Relaxed structures from a DFT study of interstitial H in amorphous In-Ga-Zn oxide (In:Ga:Zn = 2:3:1)

They can include metastable forms and reference structures, such as a clean host or a free molecule. Learned potentials proposed many of the starting structures, and made any amorphous part.

A periodic cell (Ga36HIn24O102Zn12, charge +1), relaxed in r2SCAN:
175
Lattice="13.0269 0 0 0 13.0269 0 0 0 13.0269" pbc="T T T"
O 9.511 1.719 0.037
O 0.796 0.567 0.064
O 6.556 6.359 0.125
Ga 9.559 8.77 0.225
Ga 3.88 9.741 0.209
O 11.252 9.647 0.39
Ga 9.957 0.043 0.573
O 3.231 8.019 0.595
O 5.543 10.67 0.562
O 3.275 0.246 0.773
Ga 1.938 11.984 0.865
O 8.451 12.096 0.92
In 4.385 3.96 1.094
Ga 4.846 12.378 1.092
O 6.037 2.604 1.19
Zn 6.801 9.257 1.244
In 10.013 3.356 1.285
O 12.079 2.89 1.448
O 2.47 3.202 1.421
Ga 12.637 4.737 1.443
O 0.642 6.313 1.359
O 3.366 10.944 1.823
In 12.765 0.943 1.905
Ga 6.684 6.28 1.95
O 9.421 8.182 1.957
O 0.459 11.816 1.993
O 10.795 0.332 2.229
O 10.855 5.1 2.249
H 2.385 5.457 2.163
Zn 3.952 7.291 2.24
In 12.333 10.088 2.176
O 5.915 7.94 2.41
O 6.034 13.015 2.421
Ga 7.57 11.915 2.539
O 5.303 5.154 2.57
O 8.227 5.625 2.633
Ga 6.686 1.763 2.682
O 8.535 2.492 2.696
O 2.787 5.895 2.929
Ga 9.859 6.592 2.877
O 0.853 9.015 2.992
O 7.486 10.113 2.983
Ga 1.846 3.106 3.141
O 0.522 4.398 3.255
O 1.137 1.398 3.365
In 0.981 6.949 3.387
O 10.746 10.328 3.493
In 2.635 10.195 3.579
Ga 9.126 9.375 3.672
O 3.553 8.34 3.837
O 8.159 12.899 3.927
In 9.808 1.123 4.007
O 12.026 6.657 3.958
Zn 5.572 9.169 4.026
O 6.099 2.794 4.148
In 8.055 4.066 4.102
O 3.358 3.377 4.269
Ga 4.899 4.571 4.307
In 11.793 4.542 4.359
O 9.56 7.694 4.392
O 4.64 10.779 4.581
O 11.203 2.508 4.652
O 9.765 4.919 4.981
O 1.536 11.165 4.963
In 1.173 0.177 5.084
O 6.583 5.144 5.139
Zn 11.505 8.017 5.129
Zn 11.23 11.223 5.135
O 3.332 0.458 5.232
O 8.512 2.388 5.504
O 1.522 7.141 5.548
O 8.721 10.112 5.465
O 4.225 5.817 5.634
Ga 3.39 7.604 5.555
Ga 4.634 12.268 5.6
Ga 3.192 2.223 5.702
O 9.986 12.733 5.782
O 5.299 8.216 5.858
In 7.999 12.072 5.948
O 12.468 12.564 5.938
O 6.194 0.134 6
Zn 9.234 6.445 6.033
O 12.013 9.624 6.08
O 1.406 2.036 6.158
In 6.582 2.172 6.215
Ga 6.158 6.57 6.262
In 10.198 3.192 6.451
O 12.158 4.363 6.609
O 2.962 9.146 6.636
In 1.029 10.002 6.619
O 7.758 7.413 6.74
O 10.859 7.197 6.816
O 4.552 2.691 6.879
Ga 7.959 9.209 6.912
Ga 11.201 0.102 7.141
O 1.968 4.537 7.062
Ga 4.729 9.658 7.107
O 6.527 10.36 7.127
Ga 0.581 3.331 7.159
Ga 1.453 6.3 7.188
O 4.28 11.577 7.382
In 4.015 4.829 7.621
O 10.968 1.774 7.781
O 9.447 4.709 7.755
O 5.899 5.749 7.911
O 1.26 11.662 7.924
O 3.082 6.729 8.008
In 11.085 8.933 7.967
O 8.108 12.576 8.087
O 7.137 2.763 8.17
In 11.309 5.734 8.243
O 9.139 9.564 8.316
O 0.219 6.685 8.451
Zn 6.156 11.846 8.495
O 11.215 11.845 8.538
Ga 2.942 12.118 8.545
O 13.001 9.439 8.64
O 2.879 0.969 8.679
Ga 4.507 1.924 8.707
O 4.825 8.907 8.85
O 0.362 2.851 8.91
Ga 8.245 4.027 8.96
O 5.614 0.6 9.177
Ga 12.931 11.498 9.197
O 4.134 3.596 9.316
Zn 11.198 2.555 9.534
Ga 3.592 7.686 9.477
In 9.223 11.405 9.468
In 7.627 1.136 9.556
Ga 6.371 6.372 9.571
O 10.783 7.428 9.578
Ga 1.442 1.57 9.664
Ga 0.382 7.963 9.787
O 9.237 2.693 9.916
O 11.495 4.674 10.01
O 0.37 0.124 10.106
O 7.195 7.947 10.078
O 3.164 11.311 10.111
O 7.633 5.213 10.224
O 6.769 10.882 10.184
Zn 9.123 8.306 10.265
O 2.139 8.484 10.315
Ga 5.929 9.293 10.339
O 4.649 6.388 10.381
O 10.124 10.039 10.811
Ga 1.961 10.289 10.921
O 0.083 10.676 10.911
O 8.582 12.795 10.906
O 1.661 5.426 10.986
In 0.163 3.9 11.088
In 3.43 4.339 11.092
O 1.859 2.558 11.185
O 11.895 2.187 11.289
O 7.082 2.353 11.298
In 11.259 6.303 11.453
O 12.943 7.607 11.522
Ga 12.568 0.576 11.729
Ga 8.826 2.765 11.729
O 4.77 8.891 11.705
Ga 11.51 10.591 11.861
Zn 8.086 5.83 12.125
O 9.531 7.281 12.102
In 7.289 11.597 12.157
O 4.283 2.783 12.28
Zn 4.862 7.012 12.371
O 11.279 12.395 12.404
Ga 5.849 1.831 12.505
O 5.824 0.031 12.617
O 9.166 4.322 12.632
In 1.639 6.763 12.638
O 12.241 4.917 12.652
O 2.259 10.551 12.677
O 7.981 9.591 12.802
Zn 2.492 1.815 12.948
O 3.663 5.498 12.881

A periodic cell (Ga36HIn24O102Zn12, charge +1), relaxed in HSE06:
175
Lattice="13.0269 0 0 0 13.0269 0 0 0 13.0269" pbc="T T T"
O 9.52 1.725 0.039
O 0.79 0.587 0.081
O 6.568 6.381 0.137
Ga 9.558 8.772 0.218
Ga 3.862 9.72 0.214
O 11.251 9.653 0.379
Ga 9.972 0.058 0.58
O 3.219 7.987 0.581
O 5.51 10.66 0.581
O 3.28 0.197 0.767
Ga 1.944 11.945 0.886
O 8.464 12.113 0.903
In 4.386 3.941 1.089
Ga 4.869 12.374 1.073
O 6.032 2.597 1.182
In 10.002 3.361 1.288
Zn 6.8 9.279 1.252
O 12.056 2.897 1.446
O 2.495 3.175 1.439
O 0.65 6.294 1.365
Ga 12.617 4.739 1.451
O 3.32 10.891 1.837
In 12.765 0.954 1.904
O 9.424 8.181 1.943
Ga 6.659 6.283 1.958
O 0.435 11.809 1.963
O 10.801 0.354 2.234
H 2.368 5.457 2.178
Zn 3.933 7.293 2.245
In 12.331 10.084 2.163
O 10.838 5.112 2.256
O 5.902 7.947 2.42
O 6.054 13.023 2.402
Ga 7.594 11.932 2.525
O 5.283 5.147 2.566
Ga 6.685 1.775 2.68
O 8.53 2.512 2.7
O 8.198 5.638 2.654
O 2.768 5.898 2.938
Ga 9.825 6.592 2.86
O 0.828 9.006 2.999
O 7.526 10.135 2.957
Ga 1.847 3.096 3.146
O 0.505 4.366 3.245
O 1.127 1.389 3.367
In 0.982 6.95 3.391
O 10.766 10.326 3.492
In 2.614 10.181 3.599
Ga 9.14 9.39 3.666
O 3.53 8.334 3.852
O 8.174 12.911 3.917
In 9.805 1.141 4.006
O 12.067 6.629 3.994
Zn 5.526 9.151 4.04
In 8.052 4.071 4.114
O 6.102 2.792 4.154
O 3.358 3.372 4.275
Ga 4.896 4.57 4.309
In 11.793 4.545 4.365
O 9.591 7.707 4.371
O 4.627 10.778 4.583
O 11.18 2.527 4.653
O 9.759 4.922 4.984
O 1.525 11.17 4.965
In 1.185 0.184 5.087
O 6.574 5.151 5.128
Zn 11.522 8.009 5.13
Zn 11.258 11.227 5.135
O 3.337 0.455 5.248
O 8.506 2.402 5.507
O 8.7 10.123 5.455
O 4.224 5.804 5.644
O 1.533 7.118 5.557
Ga 3.382 7.595 5.572
Ga 4.639 12.26 5.607
Ga 3.203 2.221 5.707
O 9.997 12.736 5.77
O 5.276 8.205 5.872
In 8.016 12.083 5.933
O 12.476 12.592 5.93
O 6.206 0.126 5.982
Zn 9.243 6.469 6.012
O 12.031 9.622 6.085
O 1.418 2.042 6.153
In 6.586 2.158 6.218
Ga 6.154 6.568 6.26
In 10.191 3.204 6.449
O 12.165 4.357 6.608
O 2.948 9.15 6.639
In 1.031 10.02 6.629
O 7.752 7.429 6.701
O 10.864 7.194 6.82
O 4.562 2.687 6.884
Ga 7.954 9.22 6.908
Ga 11.205 0.121 7.126
O 1.975 4.531 7.096
Ga 4.717 9.655 7.119
O 6.512 10.346 7.134
Ga 0.587 3.328 7.159
Ga 1.459 6.291 7.196
O 4.274 11.578 7.386
In 4.02 4.835 7.632
O 10.949 1.783 7.768
O 9.471 4.7 7.774
O 5.899 5.757 7.909
O 1.259 11.66 7.936
O 3.086 6.727 8.01
In 11.092 8.92 7.958
O 8.11 12.566 8.071
O 7.17 2.758 8.157
In 11.319 5.735 8.241
O 9.159 9.575 8.293
O 0.222 6.692 8.447
Zn 6.168 11.838 8.502
O 11.224 11.878 8.533
O 12.986 9.445 8.64
Ga 2.941 12.125 8.55
O 2.877 0.973 8.695
Ga 4.5 1.926 8.707
O 0.354 2.834 8.9
O 4.814 8.918 8.861
Ga 8.258 4.025 8.967
O 5.628 0.614 9.151
Ga 12.928 11.509 9.202
O 4.135 3.599 9.32
In 9.251 11.418 9.437
In 7.631 1.139 9.542
Zn 11.199 2.562 9.526
Ga 3.592 7.688 9.475
Ga 6.373 6.375 9.569
O 10.795 7.435 9.573
Ga 1.434 1.573 9.671
Ga 0.385 7.973 9.778
O 9.238 2.696 9.931
O 11.517 4.695 10.013
O 0.375 0.125 10.12
O 7.196 7.953 10.063
O 3.141 11.33 10.118
O 7.63 5.214 10.217
O 6.748 10.879 10.201
Zn 9.131 8.319 10.259
O 2.137 8.501 10.286
O 4.655 6.399 10.372
Ga 5.923 9.287 10.35
O 10.123 10.065 10.799
Ga 1.954 10.291 10.919
O 0.075 10.678 10.906
O 8.582 12.789 10.864
O 1.663 5.399 11.022
In 0.151 3.899 11.106
In 3.415 4.299 11.102
O 1.848 2.561 11.189
O 11.909 2.189 11.277
O 7.084 2.332 11.296
In 11.28 6.323 11.441
O 12.967 7.597 11.513
Ga 12.578 0.585 11.738
Ga 8.817 2.76 11.737
O 4.772 8.882 11.718
Ga 11.503 10.607 11.857
Zn 8.091 5.834 12.127
O 9.549 7.287 12.091
In 7.321 11.603 12.137
O 4.276 2.747 12.281
Zn 4.865 6.993 12.361
O 11.285 12.408 12.407
Ga 5.851 1.818 12.5
O 5.851 0.018 12.611
In 1.632 6.74 12.648
O 9.132 4.308 12.655
O 12.231 4.934 12.655
O 2.254 10.535 12.673
O 7.987 9.609 12.805
O 3.687 5.461 12.867
Zn 2.495 1.79 12.962

A periodic cell (Ga36HIn24O102Zn12, charge -1), relaxed in r2SCAN:
175
Lattice="13.0269 0 0 0 13.0269 0 0 0 13.0269" pbc="T T T"
O 0.792 0.562 0.104
O 6.484 6.35 0.156
Ga 9.533 8.787 0.2
Ga 3.895 9.771 0.231
Ga 9.846 0.102 0.322
O 11.242 9.624 0.405
O 3.205 8.052 0.572
O 5.546 10.686 0.615
O 3.304 0.268 0.803
Ga 1.961 12.006 0.835
O 8.449 12.066 0.871
In 4.334 3.997 1.094
O 5.996 2.613 1.19
Ga 4.872 12.399 1.177
O 2.414 3.251 1.326
In 10.042 3.256 1.298
Zn 6.803 9.23 1.276
Ga 12.609 4.751 1.438
O 0.552 6.386 1.368
O 12.112 2.885 1.496
O 10.644 0.51 1.936
O 9.285 8.139 1.902
O 3.359 10.965 1.858
O 0.459 11.679 1.856
In 12.686 0.75 2.03
Ga 6.591 6.26 1.995
O 10.829 5.125 2.222
In 12.357 9.979 2.19
Zn 3.832 7.449 2.262
O 5.86 7.939 2.434
O 6.152 0.003 2.465
O 5.317 5.047 2.642
O 8.152 5.545 2.56
Ga 7.69 11.934 2.555
Ga 6.748 1.816 2.661
O 8.582 2.472 2.698
Ga 9.72 6.54 2.807
Ga 1.735 3.105 3.008
O 7.459 10.122 2.99
O 2.876 5.984 3.053
O 0.899 8.989 3.062
O 1.244 1.367 3.23
O 0.507 4.457 3.249
In 1.01 6.874 3.394
O 10.749 10.078 3.499
In 2.569 10.316 3.644
Ga 9.05 9.318 3.697
O 3.573 8.489 3.893
In 10.125 0.981 4.013
Ga 4.074 5.019 4.036
O 12.088 6.673 4.048
Zn 5.552 9.247 4.035
O 8.491 12.712 3.965
In 7.996 4.03 4.111
O 12.091 12.84 4.089
O 6.209 2.734 4.172
O 3.21 3.38 4.194
In 11.771 4.579 4.355
O 9.452 7.608 4.352
O 4.606 10.85 4.575
O 11.309 2.526 4.724
O 9.783 4.847 4.944
In 0.905 0.253 5.004
Zn 11.305 11.259 4.959
Zn 11.381 8.057 5.087
O 1.39 11.238 5.051
O 3.284 0.434 5.196
O 7.148 5.464 5.333
O 8.579 2.242 5.527
O 8.675 10.084 5.488
Ga 3.163 2.192 5.612
O 4.311 5.89 5.64
O 1.571 7.2 5.592
Ga 3.414 7.707 5.589
Ga 4.649 12.329 5.598
O 5.32 8.278 5.899
O 6.264 0.102 5.985
Zn 9.015 6.354 5.986
In 8.142 12.121 6.001
O 10.204 12.585 5.989
O 1.361 2.055 6.074
O 11.992 9.706 6.065
In 6.61 2.159 6.176
Ga 6.223 6.644 6.323
In 10.179 3.189 6.435
O 12.154 4.391 6.642
In 1.014 9.929 6.65
O 2.981 9.201 6.702
H 12.766 0.165 6.817
O 4.516 2.666 6.822
O 10.732 7.232 6.773
O 1.988 4.541 6.983
O 7.758 7.491 7.023
Ga 7.961 9.262 6.996
Ga 0.581 3.345 7.122
Ga 1.462 6.297 7.19
Ga 4.758 9.709 7.156
O 6.532 10.409 7.209
Ga 11.271 0.163 7.35
O 4.286 11.62 7.373
In 4.038 4.799 7.574
O 9.412 4.728 7.737
O 10.76 1.81 7.907
O 5.869 5.761 7.937
In 11.054 8.945 7.919
O 1.23 11.607 7.942
O 3.094 6.7 8.008
O 7.069 2.785 8.155
In 11.261 5.768 8.188
O 8.135 12.616 8.152
O 0.204 6.674 8.427
O 9.161 9.649 8.382
Zn 6.176 11.893 8.508
Ga 2.916 12.112 8.506
O 2.872 0.958 8.639
Ga 4.504 1.918 8.647
O 12.967 9.412 8.639
O 11.227 11.866 8.708
O 0.388 2.844 8.869
Ga 8.175 4.074 8.908
O 4.83 8.896 8.871
O 5.612 0.62 9.191
O 4.107 3.58 9.279
Ga 12.952 11.473 9.261
Ga 3.586 7.668 9.469
In 7.623 1.181 9.587
Ga 1.448 1.565 9.639
Zn 11.092 2.631 9.599
Ga 6.369 6.404 9.58
O 10.798 7.445 9.565
In 9.239 11.446 9.562
Ga 0.348 7.94 9.786
O 9.138 2.781 9.945
O 11.484 4.687 9.976
O 0.435 0.1 10.142
O 7.196 7.962 10.132
O 3.175 11.283 10.056
O 7.612 5.229 10.238
Zn 9.135 8.322 10.245
O 6.748 10.903 10.208
O 2.125 8.472 10.278
O 4.648 6.403 10.399
Ga 5.927 9.304 10.355
O 1.67 5.423 10.93
O 10.088 10.035 10.908
Ga 2.003 10.258 10.909
O 0.111 10.62 10.945
In 0.179 3.9 11.025
O 8.548 12.818 10.989
In 3.435 4.332 11.066
O 1.861 2.547 11.161
O 11.924 2.193 11.271
O 6.967 2.416 11.28
In 11.239 6.277 11.45
O 12.938 7.569 11.519
Ga 12.605 0.594 11.744
Ga 8.667 2.955 11.73
O 4.772 8.925 11.725
Ga 11.527 10.582 11.887
O 9.528 7.296 12.076
Zn 8.055 5.912 12.181
In 7.22 11.569 12.19
O 4.246 2.802 12.287
O 11.262 12.41 12.29
Zn 4.82 7.041 12.385
Ga 5.794 1.835 12.521
O 12.307 4.919 12.62
O 2.336 10.604 12.639
O 5.803 0.041 12.659
O 9.173 4.419 12.677
In 1.612 6.67 12.668
O 3.62 5.518 12.848
O 7.924 9.561 12.794
O 9.386 1.799 12.93
Zn 2.445 1.82 12.965

A periodic cell (Ga36HIn24O102Zn12, charge -1), relaxed in HSE06:
175
Lattice="13.0269 0 0 0 13.0269 0 0 0 13.0269" pbc="T T T"
O 0.792 0.568 0.118
O 6.5 6.373 0.169
Ga 9.531 8.78 0.2
Ga 3.878 9.755 0.24
Ga 9.875 0.104 0.351
O 11.239 9.625 0.39
O 3.196 8.024 0.565
O 5.518 10.689 0.628
O 3.312 0.22 0.806
Ga 1.966 11.964 0.853
O 8.457 12.088 0.856
In 4.343 3.987 1.083
O 5.989 2.611 1.182
Ga 4.906 12.409 1.15
O 2.448 3.226 1.341
In 10.017 3.274 1.304
Zn 6.802 9.263 1.286
Ga 12.578 4.752 1.44
O 0.557 6.361 1.362
O 12.074 2.89 1.494
O 0.435 11.675 1.834
O 9.298 8.139 1.898
O 3.307 10.901 1.865
O 10.669 0.485 1.962
In 12.698 0.756 2.026
Ga 6.579 6.271 2.003
O 10.812 5.139 2.23
In 12.348 9.979 2.172
Zn 3.823 7.442 2.267
O 6.174 0.019 2.443
O 5.855 7.955 2.443
Ga 7.715 11.957 2.547
O 5.284 5.068 2.627
O 8.131 5.562 2.588
Ga 6.751 1.837 2.66
O 8.569 2.502 2.691
Ga 9.7 6.546 2.807
Ga 1.738 3.108 3.008
O 7.505 10.151 2.968
O 2.856 5.987 3.064
O 0.866 8.978 3.057
O 1.239 1.373 3.228
O 0.485 4.432 3.233
In 1.001 6.87 3.386
O 10.759 10.102 3.488
Ga 9.068 9.341 3.696
In 2.546 10.288 3.654
O 3.548 8.474 3.906
In 10.164 0.964 4.021
Ga 4.056 5.022 4.035
Zn 5.508 9.228 4.049
O 8.503 12.747 3.958
In 8 4.034 4.131
O 12.114 6.647 4.073
O 12.118 12.849 4.108
O 6.216 2.741 4.176
O 3.199 3.385 4.205
O 9.48 7.632 4.343
In 11.77 4.575 4.36
O 4.59 10.847 4.57
O 11.281 2.537 4.726
O 9.787 4.855 4.949
In 0.932 0.253 4.994
Zn 11.334 11.257 4.963
Zn 11.4 8.036 5.097
O 1.396 11.237 5.054
O 3.293 0.44 5.201
O 7.156 5.487 5.327
O 8.561 2.278 5.538
O 8.654 10.108 5.48
Ga 3.164 2.195 5.619
O 4.308 5.878 5.64
O 1.577 7.166 5.594
Ga 3.399 7.693 5.602
Ga 4.647 12.319 5.598
O 5.293 8.268 5.911
O 6.267 0.097 5.965
Zn 9.013 6.375 5.971
In 8.152 12.139 5.983
O 10.212 12.592 5.981
O 1.365 2.046 6.077
O 12.008 9.694 6.07
In 6.605 2.148 6.175
Ga 6.222 6.649 6.324
In 10.169 3.2 6.434
O 12.163 4.384 6.641
O 2.96 9.194 6.706
In 1.014 9.952 6.665
H 12.78 0.152 6.819
O 4.516 2.666 6.829
O 10.736 7.224 6.782
O 1.993 4.526 7.011
O 7.753 7.515 6.998
Ga 7.956 9.284 6.992
Ga 0.582 3.334 7.127
Ga 1.462 6.28 7.192
Ga 4.739 9.703 7.166
O 6.51 10.397 7.216
Ga 11.278 0.179 7.337
O 4.27 11.617 7.369
In 4.04 4.804 7.582
O 9.432 4.718 7.756
O 10.771 1.824 7.888
O 5.86 5.775 7.933
In 11.059 8.928 7.916
O 3.089 6.692 8.01
O 1.229 11.61 7.955
O 7.089 2.784 8.147
O 8.135 12.609 8.129
In 11.27 5.762 8.187
O 0.204 6.68 8.422
O 9.182 9.664 8.356
Zn 6.183 11.882 8.515
Ga 2.916 12.122 8.512
Ga 4.494 1.923 8.648
O 12.953 9.416 8.636
O 2.869 0.963 8.661
O 11.233 11.903 8.71
O 0.385 2.834 8.869
Ga 8.187 4.067 8.917
O 4.813 8.907 8.883
O 5.62 0.63 9.16
O 4.107 3.586 9.284
Ga 12.947 11.49 9.265
Ga 3.585 7.665 9.463
In 9.261 11.459 9.529
In 7.62 1.181 9.565
Zn 11.1 2.641 9.587
Ga 6.367 6.407 9.576
O 10.799 7.446 9.56
Ga 1.44 1.569 9.653
Ga 0.356 7.948 9.774
O 9.144 2.773 9.949
O 11.502 4.703 9.978
O 7.192 7.968 10.116
O 3.157 11.298 10.061
O 0.443 0.099 10.16
O 7.607 5.23 10.228
Zn 9.136 8.333 10.245
O 6.724 10.899 10.223
O 2.125 8.485 10.253
O 4.652 6.416 10.391
Ga 5.915 9.298 10.365
O 10.087 10.056 10.885
Ga 1.996 10.26 10.903
O 0.102 10.619 10.935
O 8.539 12.814 10.937
O 1.663 5.398 10.975
In 0.162 3.898 11.053
In 3.414 4.298 11.074
O 1.849 2.55 11.172
O 11.938 2.188 11.256
O 6.982 2.393 11.277
In 11.262 6.303 11.434
O 12.962 7.562 11.507
Ga 8.679 2.92 11.734
O 4.779 8.918 11.746
Ga 12.613 0.596 11.754
Ga 11.519 10.589 11.877
O 9.541 7.294 12.071
Zn 8.059 5.902 12.18
In 7.25 11.579 12.169
O 4.245 2.776 12.281
O 11.269 12.414 12.296
Zn 4.83 7.025 12.376
Ga 5.802 1.833 12.513
O 5.828 0.038 12.645
O 12.265 4.924 12.622
O 2.329 10.588 12.632
O 9.124 4.387 12.698
In 1.621 6.658 12.679
O 3.642 5.489 12.833
O 7.937 9.583 12.802
O 9.419 1.79 12.939
Zn 2.456 1.795 12.981

A periodic cell (Ga36HIn24O102Zn12, charge -1), relaxed in r2SCAN:
175
Lattice="13.0269 0 0 0 13.0269 0 0 0 13.0269" pbc="T T T"
O 0.764 0.581 0.045
O 6.485 6.297 0.112
Ga 9.541 8.843 0.099
Ga 3.8 9.776 0.11
O 11.277 9.644 0.337
Ga 9.92 0.044 0.488
O 3.153 8.05 0.52
O 5.482 10.673 0.562
O 3.245 0.224 0.761
Ga 1.9 11.95 0.786
O 8.441 12.073 0.915
In 4.303 3.979 1.098
Ga 4.816 12.372 1.121
O 5.986 2.606 1.189
Zn 6.747 9.218 1.23
In 10.005 3.351 1.268
O 0.561 6.394 1.337
O 12.068 2.9 1.438
O 2.423 3.136 1.375
Ga 12.618 4.773 1.402
O 9.335 8.201 1.838
O 3.282 10.914 1.793
In 12.736 0.881 1.914
Ga 6.575 6.232 1.948
O 0.425 11.759 1.903
O 10.748 0.353 2.14
In 12.339 10.011 2.131
O 10.832 5.156 2.179
Zn 3.82 7.45 2.2
O 5.841 7.909 2.375
O 6.073 13.003 2.439
O 8.168 5.553 2.496
O 5.335 5.003 2.645
Ga 7.598 11.894 2.555
Ga 6.683 1.777 2.656
O 8.556 2.467 2.673
Ga 9.723 6.588 2.718
O 2.884 5.962 2.99
O 0.867 9.008 3.025
O 7.423 10.085 2.99
Ga 1.715 3.042 3.053
O 0.493 4.418 3.193
O 1.079 1.348 3.385
In 1.028 6.888 3.359
O 10.725 10.226 3.428
Ga 9.091 9.341 3.642
In 2.565 10.294 3.625
O 3.579 8.472 3.846
In 9.857 1.13 3.977
Ga 4.055 5.013 4.016
O 12.118 6.635 4.022
Zn 5.559 9.242 4.004
O 8.347 12.742 3.955
In 7.953 4.058 4.067
O 6.209 2.717 4.168
O 3.187 3.368 4.215
In 11.772 4.551 4.315
O 9.506 7.625 4.286
H 12.326 12.519 4.385
O 4.611 10.851 4.557
O 11.298 2.443 4.652
O 9.779 4.793 4.904
Zn 11.336 11.236 4.993
Zn 11.456 8.021 5.07
O 1.545 11.186 5.148
In 0.905 0.151 5.23
O 3.266 0.432 5.235
O 7.168 5.512 5.264
O 8.568 2.239 5.516
O 1.601 7.138 5.531
O 8.736 10.083 5.463
Ga 3.139 2.19 5.646
O 4.323 5.883 5.613
Ga 3.415 7.703 5.55
Ga 4.622 12.309 5.616
Zn 9.031 6.358 5.901
O 5.336 8.271 5.851
O 10.216 12.65 5.865
O 6.246 0.087 5.993
O 12.004 9.669 6.009
In 8.131 12.09 5.982
O 1.351 2.033 6.139
In 6.595 2.132 6.17
Ga 6.226 6.646 6.291
In 10.206 3.167 6.402
O 12.148 4.371 6.584
O 10.729 7.18 6.719
O 2.997 9.165 6.677
O 4.521 2.675 6.819
In 1.045 10.031 6.791
O 1.995 4.538 6.943
Ga 7.978 9.244 6.95
O 7.78 7.475 6.975
Ga 0.577 3.363 7.123
Ga 4.761 9.689 7.121
O 6.554 10.39 7.136
O 12.94 12.528 7.137
Ga 1.463 6.298 7.156
Ga 11.19 0.067 7.371
O 4.331 11.598 7.408
In 4.031 4.812 7.561
O 9.423 4.662 7.722
O 10.929 1.807 7.815
O 5.875 5.756 7.898
In 11.024 8.909 7.854
O 3.086 6.694 7.998
O 8.157 12.596 8.113
O 7.057 2.758 8.151
In 11.254 5.749 8.159
O 0.211 6.623 8.417
O 9.151 9.624 8.362
O 12.907 9.336 8.529
Zn 6.223 11.86 8.458
Ga 4.543 1.949 8.643
O 1.655 11.134 8.577
O 2.918 0.957 8.678
O 4.843 8.902 8.845
O 11.088 11.918 8.846
Ga 3.218 12.132 8.789
O 0.431 2.93 8.889
Ga 8.192 4.032 8.911
Ga 12.957 11.722 9.066
O 5.598 0.589 9.162
O 4.118 3.599 9.276
Ga 3.58 7.688 9.444
Zn 11.128 2.625 9.538
O 10.737 7.411 9.515
In 7.607 1.143 9.565
Ga 1.49 1.632 9.623
Ga 6.356 6.387 9.552
In 9.169 11.38 9.607
Ga 0.388 7.971 9.717
O 9.166 2.706 9.91
O 11.468 4.684 9.95
O 0.444 0.204 10.11
O 7.172 7.944 10.112
O 7.604 5.209 10.2
Zn 9.101 8.278 10.2
O 2.135 8.563 10.196
O 6.8 10.879 10.173
Ga 5.919 9.308 10.342
O 4.632 6.394 10.367
O 3.536 11.389 10.385
Ga 2 10.431 10.7
O 0.066 10.73 10.777
O 1.669 5.457 10.934
In 0.167 3.932 11.011
O 10.02 9.98 10.991
O 8.505 12.82 10.976
In 3.429 4.353 11.062
O 1.868 2.598 11.166
O 11.89 2.224 11.253
O 7.019 2.371 11.288
In 11.242 6.318 11.392
O 12.935 7.606 11.446
Ga 12.552 0.608 11.696
Ga 8.756 2.801 11.721
O 4.779 8.883 11.707
Ga 11.566 10.589 11.791
Zn 8.056 5.855 12.129
O 9.507 7.273 12.063
In 7.21 11.587 12.19
O 4.255 2.8 12.272
O 11.26 12.407 12.331
Zn 4.827 7.011 12.356
Ga 5.805 1.842 12.512
O 9.147 4.34 12.618
O 12.272 4.948 12.595
In 1.597 6.743 12.628
O 2.184 10.561 12.553
O 5.794 0.047 12.655
O 7.889 9.587 12.786
Zn 2.465 1.794 12.915
O 3.624 5.504 12.857
O 9.472 1.733 13.018
